Relaxed crystal structures

ScNi4In (F-43m), relaxed in r2SCAN+rVV10:
{"group": "F-43m", "cell": {"a": 6.81}, "sites": [["Sc", "4a", 0, 0, 0], ["In", "4c", 0.25, 0.25, 0.25], ["Ni", "16e", 0.6245, 0.6245, 0.6245]]}

ScInPb6 (Fm-3m), relaxed in r2SCAN+rVV10:
{"group": "Fm-3m", "cell": {"a": 9.648}, "sites": [["Sc", "4a", 0, 0, 0], ["In", "4b", 0.5, 0.5, 0.5], ["Pb", "24d", 0, 0.25, 0.25]]}

Li2ScIn (Fm-3m), relaxed in r2SCAN+rVV10:
{"group": "Fm-3m", "cell": {"a": 6.577}, "sites": [["Sc", "4a", 0, 0, 0], ["In", "4b", 0.5, 0.5, 0.5], ["Li", "8c", 0.25, 0.25, 0.25]]}

ThScTl5In (Immm), relaxed in r2SCAN+rVV10:
{"group": "Immm", "cell": {"a": 6.653, "b": 6.655, "c": 9.319}, "sites": [["Sc", "2a", 0, 0, 0], ["Th", "2c", 0.5, 0.5, 0], ["In", "2b", 0, 0.5, 0.5], ["Tl", "2d", 0.5, 0, 0.5], ["Tl", "8k", 0.25, 0.25, 0.25]]}

ScInPb2 (P4/mmm), relaxed in r2SCAN+rVV10:
{"group": "P4/mmm", "cell": {"a": 4.788, "c": 4.419}, "sites": [["Sc", "1a", 0, 0, 0], ["In", "1c", 0.5, 0.5, 0], ["Pb", "2e", 0, 0.5, 0.5]]}

ThScIn6 (Fm-3m), relaxed in r2SCAN+rVV10:
{"group": "Fm-3m", "cell": {"a": 9.226}, "sites": [["Sc", "4a", 0, 0, 0], ["Th", "4b", 0.5, 0.5, 0.5], ["In", "24d", 0, 0.25, 0.25]]}

YScIn2Sn4 (I4/mmm), relaxed in r2SCAN+rVV10:
{"group": "I4/mmm", "cell": {"a": 6.597, "c": 8.933}, "sites": [["Sc", "2a", 0, 0, 0], ["Y", "2b", 0, 0, 0.5], ["In", "4c", 0, 0.5, 0], ["Sn", "8f", 0.25, 0.25, 0.25]]}

ThScIn2Sn4 (P4/mmm), no spin, relaxed in r2SCAN+rVV10:
{"group": "P4/mmm", "cell": {"a": 4.752, "c": 8.779}, "sites": [["Sc", "1a", 0, 0, 0], ["Th", "1b", 0, 0, 0.5], ["In", "1c", 0.5, 0.5, 0], ["In", "1d", 0.5, 0.5, 0.5], ["Sn", "4i", 0, 0.5, 0.237]]}

ThSn3 (Pm-3m), no spin, relaxed in r2SCAN+rVV10:
{"group": "Pm-3m", "cell": {"a": 4.721}, "sites": [["Th", "1a", 0, 0, 0], ["Sn", "3c", 0, 0.5, 0.5]]}

ThScInSn5 (P4/mmm), no spin, relaxed in r2SCAN+rVV10:
{"group": "P4/mmm", "cell": {"a": 4.739, "c": 8.916}, "sites": [["Sc", "1a", 0, 0, 0], ["Th", "1b", 0, 0, 0.5], ["Sn", "1c", 0.5, 0.5, 0], ["In", "1d", 0.5, 0.5, 0.5], ["Sn", "4i", 0, 0.5, 0.2398]]}

ThScIn2Sn4 (P4/mmm), relaxed in r2SCAN+rVV10:
{"group": "P4/mmm", "cell": {"a": 4.752, "c": 8.779}, "sites": [["Sc", "1a", 0, 0, 0], ["Th", "1b", 0, 0, 0.5], ["In", "1c", 0.5, 0.5, 0], ["In", "1d", 0.5, 0.5, 0.5], ["Sn", "4i", 0, 0.5, 0.237]]}
